Relaxed structures: P4/mmm NbIr(110) on Im-3m W(110)

4 cells of NbIr(110) on 9 of W(110), with [001] along [1-12]; the film is strained by +1.7% and +0.3% in the plane and −1.4% along its normal. The learned potential PET-MAD placed the film on the substrate, for up to three pairs of terminations. DFT then relaxed up to 6 Å on each side of the interface, with the rest of the substrate held and the rest of the film rigid, and the same atoms of each slab alone.

The interface (24 Ir, 24 Nb and 54 W atoms), relaxed in r2SCAN+rVV10:
102
Lattice="0 7.7376 0 -8.2069 0 0 0 0 38.4" pbc="T T F"
W -7.294 1.292 7.481
W -4.559 1.292 7.481
W -1.823 1.292 7.481
W -8.206 3.872 7.481
W -5.47 3.872 7.481
W -2.735 3.872 7.481
W -6.382 6.451 7.481
W -3.647 6.451 7.481
W -0.911 6.451 7.481
W -8.206 0.001 9.632
W -5.47 0.001 9.632
W -2.734 0.001 9.632
W -6.382 2.58 9.632
W -3.646 2.58 9.632
W -0.911 2.58 9.632
W -7.294 5.16 9.632
W -4.558 5.16 9.632
W -1.823 5.16 9.632
W -7.295 1.29 11.86
W -4.559 1.29 11.86
W -1.824 1.29 11.86
W -5.471 3.869 11.86
W -2.736 3.869 11.86
W 0 3.869 11.86
W -6.383 6.448 11.86
W -3.647 6.448 11.86
W -0.912 6.448 11.86
W -8.203 0.001 14.093
W -5.471 0.001 14.092
W -2.74 0.001 14.093
W -6.379 2.581 14.097
W -3.648 2.576 14.092
W -0.911 2.579 14.087
W -7.293 5.163 14.092
W -4.563 5.158 14.098
W -1.824 5.161 14.087
W -7.292 1.298 16.313
W -1.821 1.293 16.314
W -8.204 3.883 16.312
W -5.47 3.871 16.323
W -2.738 3.857 16.314
W -3.649 6.441 16.314
W -0.915 6.446 16.314
W -4.556 1.29 16.351
W -6.386 6.45 16.352
W -0.039 0.019 18.532
W -0.922 2.614 18.513
W -1.81 5.125 18.518
W -2.698 7.721 18.531
W -5.471 0.001 18.602
W -3.663 2.501 18.576
W -6.42 2.584 18.552
W -7.279 5.238 18.574
W -4.52 5.159 18.555
Ir -1.435 1.498 20.783
Nb -7.853 3.776 20.799
Nb -3.08 3.945 20.802
Ir -1.306 6.247 20.785
Nb -7.188 0.024 20.939
Ir -5.428 2.12 20.863
Ir -5.514 5.633 20.86
Nb -3.753 7.719 20.939
Ir -7.54 1.96 22.837
Ir -3.392 1.966 22.846
Ir -7.545 5.787 22.843
Ir -3.406 5.793 22.834
Nb -5.465 3.879 22.895
Nb -1.364 3.88 22.886
Nb -5.471 0.01 22.99
Nb -1.362 0.008 23.024
Ir -1.357 1.91 24.886
Ir -5.477 1.987 24.873
Nb -7.593 3.859 24.891
Nb -3.349 3.852 24.892
Ir -5.467 5.747 24.872
Ir -1.379 5.817 24.884
Nb -7.471 7.711 24.905
Nb -3.472 7.734 24.905
Nb -5.475 0.011 26.881
Nb -1.372 0.011 26.881
Ir -7.525 1.921 26.877
Ir -3.422 1.921 26.877
Nb -5.475 3.88 26.881
Nb -1.372 3.88 26.881
Ir -7.525 5.79 26.877
Ir -3.422 5.79 26.877
Ir -5.47 1.906 28.887
Ir -1.366 1.906 28.887
Nb -7.524 3.799 28.9
Nb -3.42 3.799 28.9
Ir -5.47 5.775 28.887
Ir -1.366 5.775 28.887
Nb -7.524 7.667 28.9
Nb -3.42 7.667 28.9
Ir -7.52 1.883 30.802
Ir -3.416 1.883 30.802
Ir -7.52 5.751 30.802
Ir -3.416 5.751 30.802
Nb -5.459 0.257 30.919
Nb -1.355 0.257 30.919
Nb -5.459 4.125 30.919
Nb -1.355 4.125 30.919

The strained slab of P4/mmm NbIr(110) alone (24 Ir and 24 Nb atoms), relaxed in r2SCAN+rVV10:
48
Lattice="0 7.7376 0 -8.2069 0 0 0 0 24" pbc="T T F"
Nb -3.317 3.648 6.933
Nb -7.628 3.651 6.936
Nb -7.407 7.566 6.941
Nb -3.54 7.569 6.942
Ir -1.369 1.982 7.105
Ir -5.473 2.183 7.075
Ir -5.474 5.878 7.111
Ir -1.371 6.107 7.076
Nb -1.371 3.974 8.937
Nb -5.474 0.093 8.962
Nb -1.367 0.061 9.021
Ir -7.526 1.985 8.984
Ir -3.42 1.982 8.984
Nb -5.47 3.937 9.005
Ir -7.527 5.85 8.979
Ir -3.419 5.851 8.979
Nb -7.467 0.009 10.99
Nb -3.481 0.009 10.99
Ir -1.37 1.933 10.981
Ir -5.473 1.996 10.978
Nb -7.584 3.879 10.981
Nb -3.364 3.88 10.982
Ir -5.474 5.796 10.978
Ir -1.37 5.859 10.978
Nb -5.476 0.028 12.983
Nb -1.372 0.028 12.983
Ir -7.526 1.938 12.979
Ir -3.422 1.938 12.979
Nb -5.476 3.897 12.983
Nb -1.372 3.897 12.983
Ir -7.526 5.807 12.979
Ir -3.422 5.807 12.979
Ir -5.47 1.923 14.989
Ir -1.367 1.923 14.989
Nb -7.524 3.816 15.002
Nb -3.421 3.816 15.002
Ir -5.47 5.792 14.989
Ir -1.367 5.792 14.989
Nb -7.524 7.685 15.002
Nb -3.421 7.685 15.002
Ir -7.52 1.9 16.904
Ir -3.417 1.9 16.904
Ir -7.52 5.769 16.904
Ir -3.417 5.769 16.904
Nb -5.459 0.274 17.021
Nb -1.356 0.274 17.021
Nb -5.459 4.143 17.021
Nb -1.356 4.143 17.021
